Relaxed structures from a DFT study of one Al atom on free-standing monolayer 1H-NbS2 with one S vacancy in the upper face

They can include metastable forms and reference structures, such as a clean host or a free molecule. Learned potentials proposed many of the starting structures, and made any amorphous part.

A slab (AlNb16S31), relaxed in rev-vdW-DF2:
48
Lattice="13.3287 0 0 -6.6643 11.543 0 0 0 17" pbc="T T F"
S 9.927 0.008 6.668
S 1.656 2.887 6.709
S 11.621 2.944 6.668
S -0.005 5.773 6.736
S 1.663 8.661 6.735
S 4.992 8.664 6.708
S 6.641 0.013 6.799
S 4.997 2.881 6.762
S 8.291 2.909 6.752
S 3.333 5.771 6.776
S 6.668 5.774 6.761
S 9.974 5.786 6.799
S -4.975 8.637 6.776
S -1.698 8.676 6.777
S -3.306 11.533 6.776
S 13.286 0.024 6.904
Nb 11.501 1.058 8.181
Nb 1.737 0.962 8.26
Nb 8.346 1.002 8.317
Nb -0.015 3.819 8.277
Nb 3.335 3.804 8.312
Nb 9.97 3.816 8.318
Nb 6.652 3.854 8.339
Nb -1.643 6.737 8.326
Nb 1.635 6.751 8.312
Nb 5.038 6.751 8.312
Nb 0.008 9.598 8.326
Nb 3.35 9.647 8.275
Nb 6.701 9.557 8.257
Nb 4.981 0.992 8.357
Nb 8.296 6.731 8.356
Nb -3.329 9.617 8.371
S 10.043 0.01 9.848
S 11.676 2.842 9.85
S 3.327 5.774 9.848
S 6.684 0.006 9.875
S 1.626 2.844 9.855
S 4.992 2.909 9.912
S 8.313 2.896 9.903
S 0.007 5.732 9.877
S 6.641 5.765 9.913
S 10.001 5.752 9.876
S -1.659 8.654 9.908
S 1.705 8.672 9.875
S 5.015 8.713 9.853
S -4.954 8.61 10.039
S -3.269 11.528 10.04
Al -5.427 10.827 10.332

A slab (AlNb16S31), relaxed in rev-vdW-DF2:
48
Lattice="13.3287 0 0 -6.6643 11.543 0 0 0 17" pbc="T T F"
S 3.378 0.01 6.105
S 9.931 0.009 6.081
S -1.692 2.946 6.09
S 1.697 2.92 6.111
S 8.3 2.91 6.129
S 6.666 5.744 6.125
S -0.004 5.755 6.141
S -4.957 8.609 6.083
S 4.969 8.6 6.078
S -1.682 8.664 6.138
S 1.665 8.658 6.142
S 6.652 0.015 6.188
S 5.009 2.897 6.16
S 3.336 5.758 6.191
S 9.989 5.771 6.176
S 6.646 11.541 6.688
Nb 11.434 1.099 7.643
Nb 6.676 9.36 7.628
Nb 4.984 0.999 7.736
Nb 8.34 1.027 7.716
Nb 1.867 1.069 7.665
Nb 0 3.839 7.698
Nb 3.352 3.821 7.739
Nb 9.955 3.818 7.714
Nb 6.668 3.864 7.719
Nb -1.654 6.742 7.713
Nb 1.641 6.73 7.715
Nb 5.055 6.713 7.718
Nb 8.285 6.715 7.712
Nb -3.335 9.622 7.697
Nb -0.011 9.602 7.712
Nb 3.349 9.63 7.674
S 6.669 0 9.266
S -1.653 2.878 9.275
S 1.65 2.865 9.321
S 5.016 2.898 9.342
S 8.321 2.902 9.306
S -3.335 5.774 9.255
S -0.007 5.756 9.279
S 3.332 5.78 9.269
S 6.67 5.767 9.312
S -5 8.68 9.27
S -1.682 8.661 9.279
S 1.687 8.673 9.261
S 4.999 8.681 9.262
S -3.349 11.54 9.323
S 3.341 11.533 9.267
Al 3.385 1.955 10.922

A slab (AlNb16S31), relaxed in rev-vdW-DF2:
48
Lattice="13.3287 0 0 -6.6643 11.543 0 0 0 17" pbc="T T F"
S 3.394 0 6.09
S 9.944 0.005 6.113
S 1.698 2.947 6.088
S 11.629 2.914 6.124
S 4.971 8.615 6.112
S 8.335 8.617 6.118
S 6.668 0.011 6.2
S 5.022 2.907 6.151
S 8.306 2.892 6.171
S 0.002 5.765 6.157
S 3.344 5.776 6.199
S 6.653 5.756 6.166
S 9.981 5.768 6.221
S -1.671 8.66 6.163
S 1.677 8.661 6.158
S 0.012 0.014 6.663
Nb 1.894 1.099 7.638
Nb 4.981 1.017 7.728
Nb 11.467 1.056 7.681
Nb 0.006 3.824 7.701
Nb 3.361 3.815 7.732
Nb 6.656 3.851 7.747
Nb -1.632 6.74 7.738
Nb 1.656 6.732 7.734
Nb 6.651 9.41 7.671
Nb -3.346 9.638 7.699
Nb 0.005 9.609 7.733
Nb 3.342 9.631 7.707
Nb 8.345 0.987 7.753
Nb 9.958 3.793 7.756
Nb 5.027 6.737 7.752
Nb 8.263 6.728 7.754
S 6.651 0.004 9.277
S -1.635 2.87 9.294
S 1.649 2.868 9.288
S 5 2.893 9.324
S 8.306 2.894 9.333
S 0.001 5.736 9.294
S 3.329 5.766 9.281
S 6.656 5.756 9.337
S 9.993 5.775 9.277
S -5.001 8.697 9.29
S -1.698 8.676 9.286
S 1.677 8.662 9.314
S 4.994 8.681 9.334
S -3.358 11.539 9.282
S 3.343 11.532 9.339
Al 3.291 9.595 10.912

A slab (AlNb16S31), relaxed in rev-vdW-DF2:
48
Lattice="13.3287 0 0 -6.6643 11.543 0 0 0 17" pbc="T T F"
S 3.324 0.006 6.706
S 9.995 0.007 6.708
S -4.978 8.62 6.669
S 4.971 8.618 6.674
S -1.67 8.665 6.739
S 1.669 8.664 6.735
S 6.66 0.011 6.779
S -1.672 2.929 6.775
S 1.669 2.929 6.776
S 4.983 2.909 6.764
S 8.332 2.912 6.768
S 0.003 5.752 6.779
S 3.332 5.763 6.805
S 6.66 5.751 6.762
S 9.992 5.765 6.804
S 6.659 11.517 6.89
Nb 6.666 9.46 8.19
Nb 1.702 1.031 8.256
Nb 4.965 1 8.309
Nb 8.366 0.997 8.311
Nb 11.622 1.032 8.258
Nb 6.655 3.844 8.341
Nb -1.643 6.754 8.331
Nb 1.648 6.759 8.333
Nb 5.035 6.75 8.326
Nb 8.287 6.751 8.321
Nb -3.362 9.631 8.275
Nb 0.01 9.582 8.314
Nb 3.361 9.631 8.278
Nb 3.34 3.833 8.364
Nb 9.989 3.827 8.358
Nb 0 3.863 8.372
S 6.661 0.009 9.843
S 3.274 0.001 9.851
S 10.047 0.001 9.853
S 5.009 2.886 9.913
S 8.311 2.889 9.907
S 0 5.79 9.915
S 3.345 5.801 9.883
S 6.662 5.771 9.901
S 9.976 5.8 9.874
S -1.701 8.699 9.875
S 1.698 8.699 9.883
S 5.028 8.717 9.856
S 8.296 8.714 9.855
S -1.686 2.957 10.042
S 1.68 2.953 10.043
Al -0.003 1.433 10.331

A slab (AlNb16S31), relaxed in rev-vdW-DF2:
48
Lattice="13.3287 0 0 -6.6643 11.543 0 0 0 17" pbc="T T F"
Al 1.484 0.86 6.204
S 9.968 0.009 7.543
S 11.648 2.907 7.547
S 4.988 8.633 7.542
S 8.34 8.638 7.545
S 3.31 0.021 7.59
S 6.649 0.02 7.631
S 1.671 2.86 7.588
S 5.004 2.893 7.595
S 8.308 2.901 7.585
S -0.003 5.752 7.582
S 3.339 5.754 7.628
S 6.662 5.758 7.577
S 9.983 5.769 7.626
S -1.684 8.663 7.589
S 1.678 8.664 7.581
S 0.021 0.015 7.965
Nb 11.493 1.062 9.125
Nb 6.665 9.426 9.122
Nb 3.357 9.638 9.137
Nb 4.969 0.999 9.185
Nb 8.366 1.006 9.164
Nb -0.018 3.833 9.152
Nb 3.348 3.807 9.183
Nb 9.981 3.8 9.159
Nb 6.647 3.853 9.159
Nb -1.636 6.737 9.154
Nb 1.647 6.741 9.156
Nb 5.049 6.741 9.162
Nb 8.277 6.745 9.157
Nb -3.348 9.61 9.152
Nb 0.009 9.595 9.156
Nb 1.821 1.055 9.303
S 6.666 0.006 10.698
S -1.652 2.874 10.739
S 8.31 2.898 10.736
S -0.001 5.754 10.726
S 3.336 5.776 10.699
S 6.66 5.762 10.742
S 9.987 5.773 10.686
S -5.006 8.68 10.737
S -1.681 8.664 10.719
S 1.688 8.67 10.718
S 5 8.677 10.729
S 3.347 11.538 10.731
S 1.641 2.917 10.796
S 5.005 2.894 10.752
S -3.321 11.508 10.795

A slab (AlNb16S31), relaxed in rev-vdW-DF2:
48
Lattice="13.3287 0 0 -6.6643 11.543 0 0 0 17" pbc="T T F"
Al 6.659 7.621 6.112
S 8.339 8.628 7.649
S 3.4 0.006 7.669
S 9.928 0.011 7.679
S 1.694 2.929 7.669
S 5.018 2.888 7.7
S 8.301 2.889 7.704
S 11.629 2.925 7.674
S 6.661 5.745 7.678
S -0.002 5.764 7.724
S 3.333 5.767 7.741
S 9.991 5.765 7.739
S 4.989 8.633 7.657
S -1.666 8.668 7.713
S 1.665 8.669 7.716
S 6.663 0.007 7.754
S -0.009 0.014 8.292
Nb 1.901 1.068 9.224
Nb 11.425 1.079 9.245
Nb 5.003 1.009 9.298
Nb 8.325 1.014 9.301
Nb -0.002 3.824 9.262
Nb 3.383 3.806 9.29
Nb 6.654 3.837 9.296
Nb 9.942 3.805 9.291
Nb 5.029 6.733 9.279
Nb 8.294 6.733 9.275
Nb -1.661 6.757 9.286
Nb 1.659 6.761 9.288
Nb 6.672 9.38 9.285
Nb -3.332 9.622 9.271
Nb -0.004 9.609 9.296
Nb 3.334 9.626 9.272
S 6.66 0 10.843
S 1.653 2.875 10.845
S -0.003 5.75 10.836
S 3.337 5.771 10.82
S 9.986 5.773 10.818
S -1.659 2.886 10.854
S 5.014 2.894 10.888
S 8.305 2.897 10.886
S 6.662 5.763 10.856
S -4.983 8.659 10.872
S -1.685 8.669 10.857
S 1.683 8.672 10.857
S 4.989 8.667 10.869
S -3.338 11.525 10.859
S 3.329 11.527 10.867

A slab (AlNb16S31), relaxed in rev-vdW-DF2:
48
Lattice="13.3287 0 0 -6.6643 11.543 0 0 0 17" pbc="T T F"
Al -0.002 1.734 6.24
S 1.682 2.894 7.521
S 11.641 2.894 7.519
S -4.973 8.626 7.524
S 4.97 8.627 7.527
S 3.348 0.013 7.564
S 6.661 0.019 7.631
S 9.974 0.015 7.566
S 5.012 2.9 7.587
S 8.307 2.902 7.591
S 0 5.771 7.569
S 3.346 5.763 7.622
S 6.66 5.758 7.561
S 9.978 5.765 7.621
S -1.681 8.665 7.591
S 1.681 8.666 7.59
S -0.004 0.029 7.979
Nb -0.004 3.856 9.128
Nb 6.669 9.413 9.075
Nb -3.354 9.632 9.143
Nb 3.36 9.638 9.143
Nb 4.965 1.01 9.173
Nb 8.358 1.014 9.173
Nb 1.857 1.051 9.19
Nb 11.47 1.057 9.189
Nb 3.36 3.816 9.174
Nb 9.962 3.82 9.173
Nb 6.654 3.87 9.16
Nb -1.652 6.728 9.152
Nb 1.655 6.733 9.154
Nb 5.06 6.739 9.154
Nb 8.262 6.737 9.152
Nb 0.004 9.603 9.159
S 6.66 0.01 10.701
S -1.642 2.898 10.737
S 1.633 2.894 10.738
S 5.006 2.906 10.75
S 8.313 2.909 10.745
S -0.001 5.755 10.714
S 3.343 5.778 10.696
S 6.661 5.771 10.749
S 9.978 5.781 10.694
S -5.013 8.686 10.713
S -1.685 8.665 10.712
S 1.686 8.668 10.714
S 5.011 8.688 10.712
S -3.33 11.529 10.76
S 3.324 11.531 10.759

A slab (AlNb16S31), relaxed in rev-vdW-DF2:
48
Lattice="13.3287 0 0 -6.6643 11.543 0 0 0 17" pbc="T T F"
S 4.367 9.117 6.094
S 9.894 0.224 7.029
S -1.724 3.037 7.159
S 1.555 8.564 7.163
S 6.628 0.066 7.278
S 1.701 2.881 7.259
S 8.262 3.043 7.289
S -0.004 5.774 7.274
S -1.654 8.668 7.339
S -3.272 11.49 7.322
S 4.999 2.952 7.377
S -3.382 5.884 7.388
S 3.426 5.763 7.483
S 6.599 6.072 7.455
Nb 5.97 8.515 7.55
S -4.919 8.675 7.62
S 6.587 11.145 8.067
Nb 3.341 9.71 8.369
Nb 11.51 1.177 8.619
Nb 1.804 1.046 8.787
Nb 8.316 1.055 8.77
Nb 0.001 3.836 8.824
Nb 0.033 9.657 8.814
Nb 4.986 0.995 8.893
Nb 6.654 3.931 8.929
Nb 9.961 3.923 8.86
Nb -1.603 6.725 8.907
Nb 1.629 6.683 8.858
Nb 3.309 3.786 8.971
Nb -3.124 9.662 9.037
Nb 8.447 6.706 9.13
Nb 4.983 6.476 9.317
Al 7.318 9.673 9.678
S 5.169 8.848 9.906
S 1.887 8.721 10.209
S 3.407 11.502 10.151
S 6.747 0.035 10.377
S 11.657 2.823 10.354
S 8.345 2.892 10.416
S 0.022 5.729 10.45
S 3.339 0.049 10.518
S 1.577 2.78 10.452
S 5.021 2.892 10.487
S -3.197 5.716 10.55
S -1.455 8.658 10.503
S 3.163 5.71 10.622
S 6.781 5.734 10.702
S -4.627 8.555 10.906

A slab (AlNb16S31), relaxed in rev-vdW-DF2:
48
Lattice="13.3287 0 0 -6.6643 11.543 0 0 0 17" pbc="T T F"
S 7.853 8.608 5.857
S 4.367 8.887 6.395
Al -4.7 10.019 7.249
S 9.957 0.199 7.265
S -1.71 3.056 7.443
S 1.494 8.559 7.441
S 3.443 0.106 7.547
S 6.649 0.051 7.559
S 1.743 2.958 7.568
S 8.307 3.005 7.587
S -0.032 5.808 7.632
S 5.034 2.971 7.68
S -3.404 5.905 7.725
Nb 6.16 8.428 7.66
S -1.743 8.679 7.696
S 3.44 5.857 7.869
S 6.584 6.021 7.87
S 6.676 11.199 8.021
Nb 3.249 9.716 8.599
Nb 11.639 1.131 8.83
Nb 8.342 1.009 9.039
Nb 1.734 1.127 9.09
Nb -0.006 3.83 9.127
Nb 0.05 9.678 9.13
Nb 5.068 1.005 9.217
Nb 10.004 3.882 9.174
Nb 1.597 6.729 9.214
Nb 3.366 3.828 9.279
Nb 6.73 3.907 9.25
Nb -1.631 6.758 9.274
S 8.186 8.85 9.336
Nb 8.492 6.474 9.538
Nb -2.967 9.767 9.487
Nb 4.976 6.415 9.808
S 5.156 8.778 9.871
S 3.507 11.476 10.368
S 1.895 8.77 10.528
S 11.698 2.758 10.627
S 6.795 0.037 10.697
S 1.613 2.836 10.749
S 8.401 2.819 10.71
S 3.313 0.163 10.831
S 5.053 2.894 10.803
S 0.017 5.724 10.78
S -1.437 8.67 10.902
S -3.16 5.67 10.971
S 3.128 5.693 11.026
S 6.796 5.658 11.143

A slab (AlNb16S31), relaxed in rev-vdW-DF2:
48
Lattice="13.3287 0 0 -6.6643 11.543 0 0 0 17" pbc="T T F"
Al -5.144 10.701 6.079
S 4.674 8.909 6.614
S -4.772 8.533 7.05
S 9.941 0.125 7.245
S 3.361 0.06 7.341
S -1.649 2.944 7.34
S -1.6 8.638 7.338
S 6.636 0.081 7.377
S 8.289 3.004 7.436
S 9.996 5.748 7.441
S 1.593 8.577 7.358
S 1.743 2.948 7.463
S 5.01 3.028 7.524
S 0.049 5.762 7.451
S 3.48 5.886 7.783
S 6.528 6.154 7.778
S 6.689 11.239 8.03
Nb 6.299 8.683 8.155
Nb 3.257 9.7 8.691
Nb 11.544 1.1 8.846
Nb -3.29 9.593 8.836
Nb 8.307 1.011 8.927
Nb -0.028 9.689 8.921
Nb 5.036 1.04 8.998
Nb 1.774 1.103 9.008
Nb -0.004 3.842 9.018
Nb 10.019 3.821 8.999
Nb -1.645 6.746 8.968
Nb 6.714 3.897 9.099
Nb 1.618 6.724 9.085
Nb 8.561 6.697 9.139
Nb 3.357 3.837 9.162
Nb 5.019 6.415 9.777
S 4.974 8.759 10.184
S 8.148 8.8 10.217
S 3.38 11.516 10.388
S 6.687 0.028 10.516
S -1.683 8.706 10.474
S 1.716 8.759 10.452
S -3.369 11.502 10.479
S 1.621 2.838 10.649
S 11.689 2.807 10.552
S 8.375 2.853 10.569
S -3.22 5.725 10.645
S -0.053 5.776 10.599
S 5.045 2.871 10.655
S 3.085 5.7 10.904
S 6.913 5.674 10.921

A slab (AlNb16S31), relaxed in rev-vdW-DF2:
48
Lattice="13.3287 0 0 -6.6643 11.543 0 0 0 17" pbc="T T F"
Al -5.171 10.681 6.237
S 3.345 0.013 7.525
S -1.683 2.926 7.53
S 8.326 8.64 7.526
S 3.289 11.537 7.53
S 6.66 0.018 7.628
S 1.685 2.893 7.571
S 5.013 2.894 7.59
S 8.307 2.899 7.573
S 0.001 5.753 7.591
S 3.344 5.764 7.638
S 6.665 5.754 7.59
S 9.978 5.766 7.628
S 5.001 8.637 7.572
S -1.668 8.658 7.58
S 1.683 8.665 7.591
S -6.643 11.531 7.987
Nb 11.48 1.067 9.081
Nb -0.003 3.814 9.146
Nb -3.323 9.614 9.137
Nb 3.36 9.638 9.147
Nb 4.981 1.004 9.178
Nb 8.366 1.015 9.156
Nb 1.842 1.076 9.196
Nb 3.361 3.797 9.179
Nb 6.66 3.85 9.164
Nb 9.968 3.789 9.156
Nb -1.65 6.736 9.157
Nb 1.649 6.743 9.164
Nb 5.056 6.734 9.179
Nb 8.285 6.728 9.178
Nb 6.653 9.41 9.196
Nb 0.006 9.604 9.157
S 6.673 0.01 10.697
S 10.023 0 10.718
S -1.652 2.862 10.718
S 8.318 2.893 10.744
S -0.001 5.747 10.721
S 3.336 5.769 10.706
S 9.992 5.759 10.697
S -4.977 8.676 10.747
S -1.678 8.664 10.714
S 1.686 8.67 10.722
S -3.338 11.515 10.747
S 1.653 2.895 10.763
S 5.017 2.886 10.756
S 6.673 5.755 10.756
S 4.983 8.664 10.763

A slab (AlNb16S31), relaxed in rev-vdW-DF2:
48
Lattice="13.3287 0 0 -6.6643 11.543 0 0 0 17" pbc="T T F"
S -0.003 0.687 6.367
Al 6.663 10.185 6.946
S 1.754 2.982 7.12
S 11.574 2.985 7.128
S -3.345 11.5 7.132
S 3.345 11.5 7.134
S 6.663 0.033 7.194
S -0.006 5.841 7.17
S 3.405 5.807 7.247
S 9.925 5.809 7.247
S -1.677 8.67 7.227
S 1.671 8.666 7.228
S 5.003 2.874 7.257
S 8.317 2.873 7.257
S 6.664 5.771 7.295
S 5.034 8.672 7.386
S 8.291 8.671 7.391
Nb 1.529 0.971 8.508
Nb 11.796 0.975 8.516
Nb 0.007 3.88 8.648
Nb 4.965 0.917 8.762
Nb 8.357 0.909 8.767
Nb 3.342 3.884 8.801
Nb 6.664 3.886 8.837
Nb 9.972 3.884 8.798
Nb -1.693 6.721 8.78
Nb 1.688 6.708 8.777
Nb -3.27 9.649 8.83
Nb 3.272 9.647 8.826
Nb -0.001 9.661 8.767
Nb 5.03 6.689 8.913
Nb 8.299 6.686 8.915
Nb 6.671 9.249 9.429
S 1.594 2.741 10.178
S 11.727 2.749 10.175
S 3.139 0.048 10.257
S 6.66 0.016 10.336
S 10.182 0.044 10.257
S 4.962 2.824 10.34
S 8.358 2.823 10.339
S -0.004 5.721 10.301
S 1.622 8.65 10.345
S -3.3 5.737 10.409
S 3.3 5.738 10.408
S -1.626 8.654 10.351
S 6.663 5.705 10.484
S -4.795 8.605 10.633
S 4.796 8.61 10.625

A slab (AlNb16S31), relaxed in rev-vdW-DF2:
48
Lattice="13.3287 0 0 -6.6643 11.543 0 0 0 17" pbc="T T F"
S -4.367 9.12 6.093
S 3.435 0.225 7.024
S 1.722 3.045 7.159
S -1.562 8.56 7.172
S 6.698 0.063 7.287
S 11.625 2.869 7.271
S 5.065 3.04 7.296
S -0.008 5.773 7.281
S 3.266 11.498 7.327
S 8.327 2.957 7.386
S 3.378 5.889 7.396
S 1.649 8.671 7.352
S 9.9 5.765 7.503
S 6.735 6.077 7.475
Nb 7.356 8.523 7.546
S 4.916 8.674 7.621
S 6.746 11.153 8.035
Nb -3.343 9.716 8.371
Nb 1.815 1.181 8.61
Nb 5.006 1.046 8.774
Nb 11.52 1.023 8.805
Nb -0.011 3.831 8.828
Nb -0.047 9.653 8.825
Nb 8.344 0.992 8.903
Nb 3.361 3.931 8.864
Nb 6.665 3.93 8.937
Nb -1.627 6.687 8.876
Nb 1.589 6.724 8.915
Nb 10.019 3.78 8.979
Nb 3.122 9.669 9.044
Nb 4.883 6.712 9.141
Nb 8.345 6.489 9.344
Al 5.972 9.706 9.655
S 8.134 8.866 9.895
S -1.904 8.723 10.222
S -3.42 11.507 10.154
S 6.575 0.035 10.385
S 1.667 2.821 10.354
S 4.978 2.889 10.418
S 9.973 0.054 10.535
S -1.578 2.775 10.458
S 8.304 2.896 10.495
S -0.027 5.724 10.463
S 1.454 8.658 10.508
S -3.168 5.699 10.636
S 3.191 5.716 10.555
S 6.543 5.732 10.713
S 4.632 8.549 10.907

A slab (AlNb16S31), relaxed in rev-vdW-DF2:
48
Lattice="13.3287 0 0 -6.6643 11.543 0 0 0 17" pbc="T T F"
S -4.414 8.937 6.242
S 5.15 8.138 6.296
S 3.371 0.169 7.067
S 3.143 5.738 7.137
S 1.648 2.949 7.159
S 5.024 2.953 7.229
S -1.491 8.601 7.226
S 6.71 0.06 7.314
S 11.596 2.92 7.326
S -0.054 5.783 7.305
S 9.93 0.075 7.438
S 8.343 2.962 7.401
S 7.005 6.003 7.426
Al 4.635 9.867 7.483
S -3.373 5.841 7.607
Nb 7.257 8.483 7.649
S 1.825 8.774 7.559
S 6.62 11.072 7.98
Nb 4.861 6.55 8.516
Nb -3.243 9.728 8.461
Nb 1.685 1.093 8.641
Nb 4.994 1.008 8.78
Nb 3.318 3.867 8.782
Nb 11.633 1.16 8.914
Nb 0.017 3.826 8.85
Nb 6.562 3.925 8.862
Nb 1.557 6.717 8.876
Nb -0.057 9.716 8.911
Nb 8.265 1.06 8.983
Nb 10.013 3.839 9.024
Nb -1.58 6.747 8.973
Nb 8.356 6.412 9.531
S 5.013 8.766 9.59
Nb 2.866 9.854 9.573
S 8.245 8.757 9.84
S -3.473 11.518 10.189
S 1.68 2.818 10.346
S 3.324 5.829 10.305
S -1.847 8.779 10.335
S 4.925 2.893 10.38
S 6.545 0.083 10.474
S -1.573 2.897 10.531
S 8.231 3.011 10.514
S 0.046 5.717 10.495
S 6.353 5.786 10.556
S 10.011 0.303 10.711
S 1.363 8.546 10.726
S -3.1 5.733 10.758

A slab (AlNb16S31), relaxed in rev-vdW-DF2:
48
Lattice="13.3287 0 0 -6.6643 11.543 0 0 0 17" pbc="T T F"
S -1.655 2.902 6.238
S 5.001 2.892 6.25
S 6.656 5.757 6.25
S -4.98 8.665 6.237
S 3.305 0.001 6.285
S 6.652 0.014 6.304
S 1.65 2.861 6.286
S 8.307 2.893 6.254
S 0.006 5.752 6.285
S 3.336 5.761 6.302
S 9.99 5.773 6.297
S -1.678 8.673 6.287
S 1.684 8.669 6.282
S 4.979 8.683 6.259
S 3.339 11.52 6.26
Nb 4.965 1.021 7.847
Nb 8.342 1.008 7.825
Nb 11.489 1.085 7.807
Nb 3.362 3.794 7.846
Nb 6.643 3.847 7.838
Nb 9.973 3.801 7.825
Nb -1.644 6.741 7.84
Nb 1.665 6.748 7.844
Nb 5.042 6.728 7.824
Nb 8.278 6.742 7.825
Nb 6.686 9.413 7.806
Nb 0.018 9.612 7.846
Nb 1.851 1.064 7.923
Nb 0.002 3.817 7.856
Nb -3.35 9.634 7.856
Nb 3.327 9.621 7.868
S 6.642 11.535 9.016
S 6.665 0.022 9.377
S 5.011 2.898 9.438
S 8.309 2.901 9.406
S 11.643 2.899 9.433
S 0.005 5.758 9.409
S 3.35 5.766 9.376
S 6.663 5.756 9.41
S 9.983 5.769 9.367
S 8.329 8.641 9.434
S -1.675 8.669 9.408
S 1.672 8.661 9.43
S 9.984 0.017 9.476
S 1.681 2.927 9.471
S 5.003 8.643 9.473
S -3.289 11.539 9.474
Al 5.167 10.679 10.763

A slab (AlNb16S31), relaxed in rev-vdW-DF2:
48
Lattice="13.3287 0 0 -6.6643 11.543 0 0 0 17" pbc="T T F"
S 8.118 2.717 6.075
S -3.275 6.024 6.095
S 6.624 5.735 6.346
S 4.945 2.864 6.426
S -5.023 8.719 6.356
S -1.642 8.702 6.403
S -0.102 11.471 6.359
S 3.248 0.016 6.451
S 3.345 5.738 6.488
S 1.715 8.651 6.53
S 4.978 8.706 6.525
S 1.614 2.858 6.614
S 0.059 5.679 6.551
S 10.21 0.086 6.786
S -1.572 2.859 6.812
Nb 9.703 3.991 7.216
Nb 8.301 6.716 7.839
Nb 8.181 0.782 7.862
Nb 6.679 3.777 7.9
Nb -1.654 6.779 7.916
Nb 4.958 0.961 8.003
Nb 5.046 6.664 8.006
Nb 6.727 9.453 7.999
Nb -3.344 9.627 7.987
Nb -0.008 9.593 8.034
Nb 3.383 3.841 8.073
Nb 1.736 6.725 8.081
Nb 1.835 0.994 8.155
Nb 3.285 9.594 8.168
Nb 0.101 3.867 8.312
Nb 11.032 1.75 8.841
S 13.049 0.128 8.972
S 8.732 2.815 9.219
S 10.019 5.586 9.215
S 6.778 5.686 9.478
S 8.344 8.556 9.541
S 6.641 0.014 9.557
S 5.122 2.864 9.569
S 3.415 5.753 9.623
S -0.037 5.874 9.642
S -1.702 8.618 9.552
S 1.613 8.609 9.665
S 5.031 8.6 9.665
S -3.292 11.498 9.66
S 1.804 2.871 9.753
S 3.106 11.414 9.949
S -1.286 3.037 10.387
Al 5.164 10.65 10.925

A slab (AlNb16S31), relaxed in rev-vdW-DF2:
48
Lattice="13.3287 0 0 -6.6643 11.543 0 0 0 17" pbc="T T F"
S 8.172 2.898 5.861
S -3.306 6.003 5.999
S -0.166 11.47 6.033
S 1.49 8.429 6.072
S 5.249 8.617 6.124
S 6.642 5.751 6.24
S -1.721 8.67 6.23
S 4.927 2.898 6.321
S 3.327 5.672 6.331
S -4.975 8.754 6.272
S 3.249 0.057 6.387
S -0.004 5.534 6.472
S 1.569 2.803 6.62
S 11.685 2.674 7.046
Nb 9.76 4.043 7.23
Nb 3.324 9.128 7.33
Nb 8.029 1.025 7.443
Nb -0.039 9.594 7.724
S 3.474 11.466 7.656
Nb 5.066 0.969 7.844
Nb 6.71 3.79 7.782
Nb 5.017 6.676 7.838
Nb 8.309 6.73 7.755
Nb -1.618 6.79 7.804
Nb 1.697 6.643 7.895
Nb 6.827 9.535 7.94
Nb -3.33 9.656 7.893
Nb 3.378 3.853 7.995
Nb 1.849 0.932 8.161
Nb 0.119 3.83 8.362
S 13.003 0.221 8.708
S 8.654 2.806 9.146
S 10.035 5.639 9.159
S 6.848 0.012 9.276
Nb 10.984 1.844 9.253
S 1.697 8.72 9.318
S 5.138 2.871 9.442
S 6.736 5.728 9.365
S -1.606 8.673 9.383
S 4.989 8.673 9.369
S 3.407 5.788 9.491
S 8.368 8.586 9.464
S 0.008 5.928 9.566
S -3.141 11.52 9.563
S 1.87 2.843 9.728
Al 3.349 10.214 9.851
S -1.151 3.21 10.565
S 10.371 0.337 11.139

A slab (AlNb16S31), relaxed in rev-vdW-DF2:
48
Lattice="13.3287 0 0 -6.6643 11.543 0 0 0 17" pbc="T T F"
S -3.253 5.997 6.243
S 1.417 8.455 6.272
S 5.264 8.526 6.292
S 8.183 2.61 6.447
S 3.343 5.629 6.527
S 6.719 5.629 6.485
S -4.945 8.735 6.469
S -1.691 8.725 6.502
S 4.966 2.819 6.621
S 3.278 0.046 6.655
S 0.016 5.556 6.663
S 0.045 11.51 6.694
S 1.578 2.778 6.809
S 11.706 2.778 7.16
Nb 3.297 9.104 7.432
S 3.426 11.507 7.416
Nb 9.725 4.035 7.471
Nb 5.043 6.632 8.016
Nb -1.612 6.803 8.024
Nb 8.328 6.752 7.977
Nb 6.674 3.728 8.137
Nb 1.721 6.641 8.088
Nb -0.073 9.537 8.123
Nb 6.82 9.497 8.087
Nb -3.344 9.647 8.148
Nb 5.006 0.938 8.217
Nb 3.371 3.824 8.22
Nb 1.783 0.918 8.36
Nb 8.096 0.94 8.49
Nb 0.142 3.873 8.537
S 12.892 0.201 9.014
Nb 10.975 2.048 9.35
S -3.292 5.705 9.392
S 1.84 8.739 9.444
Al 4.191 10.628 9.523
S 8.697 3.068 9.575
S 6.733 5.749 9.599
S 5.028 8.569 9.565
S 3.405 5.784 9.685
S -1.684 8.604 9.696
S 8.327 8.585 9.673
S 5.069 2.874 9.77
S 0.038 5.952 9.772
S -3.29 11.496 9.838
S 1.835 2.835 9.933
S -0.128 11.395 9.867
S 9.62 0.4 10.709
S -1.13 3.253 10.757

A slab (AlNb16S31), relaxed in rev-vdW-DF2:
48
Lattice="13.3287 0 0 -6.6643 11.543 0 0 0 17" pbc="T T F"
S 5.25 8.549 6.048
S -3.202 5.898 6.147
S 1.41 8.394 6.072
S 8.145 2.595 6.193
S 6.668 5.707 6.229
S 4.889 2.783 6.338
S 3.303 5.647 6.329
S -4.872 8.584 6.255
S -1.68 8.594 6.356
S -3.324 11.507 6.394
S 0.062 11.463 6.447
S -0.04 5.454 6.622
S 1.458 2.768 6.685
S 3.466 11.486 7.02
Nb 3.282 9.118 7.219
Nb 9.582 4.001 7.347
S 11.595 2.686 7.611
Nb 6.549 3.829 7.816
Nb 8.308 6.65 7.839
Nb 5.021 6.685 7.798
Nb 6.87 9.37 7.827
Nb 1.691 6.65 7.915
Nb -0.052 9.518 7.903
Nb -3.316 9.568 7.946
Nb 5.033 0.912 7.962
Nb 3.358 3.806 7.979
Nb -1.619 6.725 7.982
Nb 1.907 0.885 8.095
Nb 8.173 0.974 8.185
Nb 0.169 3.888 8.609
Al 4.441 11.035 9.072
S 6.606 11.485 9.059
S 1.84 8.75 9.234
S 4.906 8.765 9.278
S 8.201 3.049 9.413
S 10.041 5.499 9.373
S 6.624 5.764 9.408
S 5.035 2.866 9.498
S 3.409 5.785 9.455
S 8.333 8.506 9.489
S -1.657 8.625 9.539
S -3.218 11.449 9.621
S -0.038 11.418 9.595
S 0.098 6.023 9.697
S 1.951 2.734 9.772
Nb 10.668 3.024 9.77
S 9.813 0.739 10.333
S -0.766 3.355 10.952
